Relaxed surfaces of MgGeP2 (I-42d)

Miller indices refer to the conventional cell with roughly a = 5.8 Å, c = 10.6 Å. A slab's termination, or an adsorbate's site, needn't be the most stable one. Unless it was free, the lattice is the bulk crystal's, which may come from another functional.

A (001) slab with Ge2P4 beyond the crystal's formula (Ge12Mg10P24), relaxed in r2SCAN:
46
Lattice="5.7652 0 0 0 11.5305 0 0 0 30.2442" pbc="T T F"
P 2.158 0.831 7.293
P 3.607 10.7 7.293
Mg 0 0 8.336
Ge 2.689 2.276 8.951
Ge 3.076 9.254 8.951
P 1.409 4.059 9.576
P 4.356 7.472 9.576
P 4.538 1.515 9.951
P 1.227 10.015 9.951
Mg 2.883 5.765 10.866
Ge 0.088 2.971 11.18
Ge 5.677 8.56 11.18
Mg 2.883 0 11.261
P 4.478 4.393 12.397
P 1.288 7.138 12.397
P 1.285 1.487 12.536
P 4.48 10.043 12.536
Ge 0 0 13.814
Mg 2.924 2.928 13.798
Ge 0 5.765 13.774
Mg 2.841 8.602 13.798
P 4.324 1.276 15.122
P 1.441 4.501 15.122
P 4.324 7.029 15.122
P 1.441 10.254 15.122
Ge 2.883 0 16.431
Mg 5.724 2.928 16.446
Mg 0.041 8.602 16.446
Ge 2.883 5.765 16.47
P 1.598 1.487 17.708
P 4.168 10.043 17.708
P 4.17 4.393 17.847
P 1.595 7.138 17.847
Mg 0 0 18.983
Ge 2.795 2.971 19.064
Ge 2.97 8.56 19.064
Mg 0 5.765 19.378
P 4.11 1.515 20.293
P 1.656 10.015 20.293
P 1.473 4.059 20.668
P 4.292 7.472 20.668
Ge 0.193 2.276 21.293
Ge 5.572 9.254 21.293
Mg 2.883 0 21.908
P 0.724 0.831 22.951
P 5.041 10.7 22.951

A (001) slab with Mg2P4 beyond the crystal's formula (Ge4Mg6P12), relaxed in r2SCAN:
22
Lattice="5.7652 0 0 0 5.7652 0 0 0 30.2442" pbc="T T F"
P 3.171 2.461 8.628
Mg 5.01 0.631 9.117
P 1.658 1.393 9.817
P 4.104 4.097 9.882
Mg 0.078 2.867 11.229
Ge 2.744 5.544 11.156
P 4.367 1.055 12.314
P 1.491 4.322 12.652
Mg 2.983 2.619 13.78
Ge 5.726 5.621 13.804
P 1.275 1.271 15.111
P 4.49 4.153 15.133
Ge 0.04 2.738 16.44
Mg 2.782 5.501 16.465
P 4.274 1.439 17.592
P 1.398 3.938 17.931
Mg 5.687 5.75 19.015
Ge 3.022 2.661 19.088
P 1.662 1.215 20.362
P 4.108 4.276 20.427
Mg 0.755 3.514 21.127
P 2.594 5.344 21.617

A (001) slab with P2 beyond the crystal's formula (Ge5Mg5P12, net moment 2 μB), relaxed in r2SCAN:
22
Lattice="5.7652 0 0 0 5.7652 0 0 0 27.5902" pbc="T T F"
P 2.172 2.091 7.302
P 3.594 3.675 7.302
Mg 0 2.883 8.406
Ge 2.883 0 8.485
P 4.398 1.208 9.799
P 1.368 4.557 9.799
Mg 2.883 2.883 11.012
Ge 0 0 11.21
P 1.299 1.475 12.46
P 4.466 4.291 12.46
Mg 2.883 0 13.795
Ge 0 2.883 13.795
P 4.357 1.584 15.13
P 1.408 4.182 15.13
Ge 2.883 2.883 16.38
Mg 0 0 16.579
P 1.674 1.515 17.791
P 4.091 4.25 17.791
Ge 2.883 0 19.105
Mg 0 2.883 19.184
P 4.973 0.711 20.288
P 0.792 5.054 20.288

A (001) slab with Ge3Mg beyond the crystal's formula (Ge10Mg8P14, net moment 1.9 μB), relaxed in r2SCAN:
32
Lattice="5.7652 0 0 0 11.5305 0 0 0 27.5902" pbc="T T F"
P 2.217 1.31 8.475
Ge 3.748 11.264 9.065
Ge 2.72 8.969 9.711
Ge 3.129 3.086 9.789
Mg 0.402 0.388 9.93
Mg 4.982 5.181 10.153
P 1.339 4.109 11.023
P 4.133 7.468 10.958
P 4.26 1.599 11.242
P 1.263 9.951 11.251
Mg 2.647 5.859 12.356
Ge 0.006 2.862 12.502
Ge 5.574 8.609 12.471
Mg 2.858 11.438 12.541
P 4.383 4.407 13.641
P 1.3 1.441 13.795
P 1.108 7.207 13.795
P 4.383 10.006 13.949
Mg 2.858 2.976 15.049
Ge 0.006 0.02 15.088
Ge 5.574 5.804 15.12
Mg 2.647 8.555 15.234
P 4.26 1.284 16.348
P 1.263 4.462 16.339
P 4.133 6.945 16.633
P 1.339 10.304 16.567
Mg 4.982 9.232 17.437
Mg 0.402 2.495 17.661
Ge 3.129 11.327 17.801
Ge 2.72 5.444 17.879
Ge 3.748 3.149 18.525
P 2.217 1.572 19.115

A (001) slab with Ge2 beyond the crystal's formula (Ge7Mg5P10), relaxed in r2SCAN:
22
Lattice="5.7652 0 0 0 5.7652 0 0 0 30.2442" pbc="T T F"
P 4.952 4.541 8.399
Ge 0.805 0.292 8.864
Ge 5.735 2.681 9.68
Mg 3.15 5.419 9.85
P 4.223 1.58 11.103
P 1.378 3.987 11.099
Mg 5.708 5.682 12.402
Ge 2.815 2.788 12.503
P 1.536 1.328 13.798
P 4.107 4.25 13.781
Mg 5.696 2.788 15.122
Ge 2.825 5.669 15.122
P 1.402 4.381 16.448
P 4.246 1.187 16.461
Ge 5.709 5.666 17.741
Mg 2.818 2.789 17.842
P 1.153 1.308 19.141
P 4.511 4.228 19.145
Mg 3.079 0.237 20.394
Ge 0.053 2.822 20.564
Ge 2.442 3.657 21.38
P 3.958 2.038 21.845

A (001) slab with P6 beyond the crystal's formula (Ge8Mg8P22, net moment 2 μB), relaxed in r2SCAN:
38
Lattice="5.7652 0 0 0 11.5305 0 0 0 30.2442" pbc="T T F"
P 0.084 2.885 8.254
P 0.79 7.822 9.692
P 5.128 9.477 9.696
P 0.779 2.011 10.093
P 5.145 3.757 10.091
Mg 2.958 8.649 10.868
Mg 2.963 2.883 11.157
Ge 0.209 6.004 11.169
Ge 5.714 11.29 11.178
P 4.289 7.033 12.401
P 1.634 10.262 12.409
P 4.353 1.198 12.473
P 1.568 4.568 12.469
Mg 0.087 2.877 13.727
Mg 0.069 8.653 13.661
Ge 2.985 5.779 13.841
Ge 2.938 11.517 13.852
P 1.646 1.435 15.138
P 4.28 4.324 15.122
P 1.646 7.213 15.106
P 4.274 10.089 15.122
Ge 2.985 2.869 16.403
Ge 2.938 8.662 16.392
Mg 0.087 5.771 16.517
Mg 0.069 11.525 16.583
P 4.289 1.615 17.843
P 1.568 4.08 17.775
P 4.353 7.45 17.771
P 1.634 9.917 17.835
Ge 0.209 2.644 19.075
Mg 2.963 5.765 19.087
Ge 5.714 8.888 19.066
Mg 2.958 -0.001 19.376
P 5.145 4.891 20.153
P 0.779 6.637 20.151
P 5.128 10.701 20.548
P 0.79 0.826 20.552
P 0.084 5.763 21.99
